Relaxed structures from a DFT study of these cases:
- an inhibitor layer of (dimethylamino)trimethylsilane (bound by SiMe3(NMe2) → SiC5H14N* + ½ H2) on bare Cu(100)
- a full inhibitor layer of (dimethylamino)trimethylsilane (bound by SiMe3(NMe2) → SiC5H14N* + ½ H2) on bare Cu(100)

They can include metastable forms and reference structures, such as a clean host or a free molecule. Learned potentials proposed many of the starting structures, and made any amorphous part.

A slab (C5Cu64H14NSi), relaxed in r2SCAN+rVV10 with the first 32 atoms held:
85
Lattice="10.07 0 0 0 10.07 0 0 0 22.5" pbc="T T F"
Cu 1.259 1.259 6
Cu 3.776 1.259 6
Cu 6.294 1.259 6
Cu 8.811 1.259 6
Cu 1.259 3.776 6
Cu 3.776 3.776 6
Cu 6.294 3.776 6
Cu 8.811 3.776 6
Cu 1.259 6.294 6
Cu 3.776 6.294 6
Cu 6.294 6.294 6
Cu 8.811 6.294 6
Cu 1.259 8.811 6
Cu 3.776 8.811 6
Cu 6.294 8.811 6
Cu 8.811 8.811 6
Cu 0 0 7.78
Cu 2.518 0 7.78
Cu 5.035 0 7.78
Cu 7.552 0 7.78
Cu 0 2.518 7.78
Cu 2.518 2.518 7.78
Cu 5.035 2.518 7.78
Cu 7.552 2.518 7.78
Cu 0 5.035 7.78
Cu 2.518 5.035 7.78
Cu 5.035 5.035 7.78
Cu 7.552 5.035 7.78
Cu 0 7.552 7.78
Cu 2.518 7.552 7.78
Cu 5.035 7.552 7.78
Cu 7.552 7.552 7.78
Cu 8.807 1.26 9.549
Cu 1.27 1.261 9.553
Cu 3.78 1.261 9.567
Cu 6.28 1.261 9.559
Cu 1.241 3.802 9.588
Cu 3.778 3.77 9.564
Cu 6.312 3.786 9.588
Cu 8.809 3.786 9.562
Cu 1.22 6.296 9.625
Cu 3.774 6.292 9.556
Cu 6.317 6.273 9.581
Cu 8.832 6.305 9.603
Cu 1.243 8.786 9.595
Cu 3.776 8.818 9.563
Cu 6.29 8.815 9.556
Cu 8.833 8.786 9.592
Cu 0.001 0.038 11.272
Cu 2.52 0.005 11.294
Cu 7.55 0.009 11.277
Cu 0.005 2.486 11.28
Cu 2.514 2.516 11.301
Cu 5.031 2.519 11.306
Cu 7.543 2.478 11.283
Cu 2.533 5.03 11.291
Cu 5.041 5.037 11.296
Cu 5.035 7.547 11.297
Cu 2.56 7.553 11.284
Cu 7.508 7.579 11.272
Cu 5.035 10.067 11.304
Cu 7.569 5.027 11.393
Cu 10.044 4.993 11.422
Cu 0.02 7.595 11.514
C 8.922 4.926 13.137
H 7.906 5.334 13.343
H 8.903 3.899 13.524
H 2.361 5.704 13.507
H 8.712 9.304 13.638
N 10.012 7.634 13.667
H 7.889 7.743 13.735
H 1.011 9.447 13.833
H 2.025 8.003 13.855
C 8.764 8.304 14.083
H 1.749 4.226 14.237
Si 10.031 5.918 14.238
C 1.075 8.417 14.199
C 1.728 5.317 14.316
H 8.707 8.403 15.174
H 2.197 5.598 15.263
H 1.067 8.437 15.299
C 9.385 5.888 16.001
H 8.314 6.09 16.061
H 9.552 4.89 16.415
H 9.904 6.598 16.651
